Relaxed structures: CaI2 on GeSe

In the stack, the two sheets are strained by up to about 3% to share a cell.

The stack (Ca12Ge24I24Se24), relaxed in r2SCAN+rVV10:
84
Lattice="11.8712 0 0 3.3715 17.5563 0 0 0 23.7226" pbc="T T F"
Ge 12.223 2.747 6.999
Ge 6.288 2.75 7.004
Ge 3.882 5.676 7.005
Ge 9.817 5.674 7.005
Ge 7.412 8.602 6.997
Ge 13.348 8.6 7.009
Ge 5.008 11.527 6.99
Ge 10.942 11.526 7.004
Ge 8.536 14.453 6.989
Ge 14.473 14.45 6.997
Ge 6.13 17.378 6.985
Ge 12.066 17.378 7.005
Se 0.214 0.182 7.134
Se 6.152 0.185 7.128
Se 3.745 3.112 7.113
Se 9.681 3.107 7.13
Se 1.337 6.036 7.118
Se 7.275 6.033 7.106
Se 4.867 8.959 7.093
Se 10.803 8.959 7.131
Se 2.459 11.885 7.112
Se 8.398 11.885 7.13
Se 5.991 14.812 7.128
Se 11.927 14.813 7.133
Se 3.178 0.178 9.436
Se 8.951 14.812 9.445
Se 9.117 0.182 9.474
Se 0.777 3.105 9.46
Se 6.706 3.108 9.473
Se 4.299 6.031 9.474
Se 10.24 6.033 9.476
Se 1.897 8.958 9.48
Se 7.829 8.956 9.465
Se 5.425 11.878 9.452
Se 11.361 11.887 9.47
Se 3.024 14.807 9.462
Ge 3.324 2.746 9.574
Ge 9.254 2.751 9.595
Ge 6.849 5.68 9.571
Ge 12.791 5.675 9.584
Ge 4.451 8.607 9.56
Ge 10.381 8.602 9.595
Ge 7.973 11.528 9.592
Ge 13.917 11.531 9.58
Ge 5.57 14.453 9.591
Ge 11.503 14.453 9.595
Ge 9.095 17.376 9.586
Ge 15.036 17.379 9.599
I 7.091 1.146 13.16
I 11.323 2.604 13.166
I 3.692 4.077 13.167
I 7.938 5.53 13.17
I 12.166 7.002 13.162
I 4.535 8.455 13.182
I 8.779 9.925 13.168
I 13.008 11.38 13.175
I 5.377 12.851 13.175
I 9.622 14.305 13.175
I 13.849 15.776 13.163
I 6.219 17.232 13.177
Ca 0.305 0.168 14.946
Ca 4.546 1.63 14.946
Ca 8.785 3.089 14.947
Ca 1.149 4.553 14.946
Ca 9.628 7.48 14.949
Ca 2.836 13.34 14.948
Ca 7.074 14.801 14.949
Ca 11.313 16.264 14.946
Ca 5.389 6.014 14.951
Ca 1.99 8.943 14.951
Ca 6.234 10.41 14.95
Ca 10.468 11.873 14.95
I 9.636 0.654 16.727
I 2.003 2.118 16.726
I 6.241 3.581 16.725
I 10.479 5.045 16.725
I 2.844 6.507 16.725
I 7.084 7.971 16.723
I 11.321 9.433 16.725
I 3.688 10.895 16.723
I 7.926 12.358 16.724
I 12.166 13.821 16.725
I 4.53 15.284 16.726
I 8.771 16.748 16.725
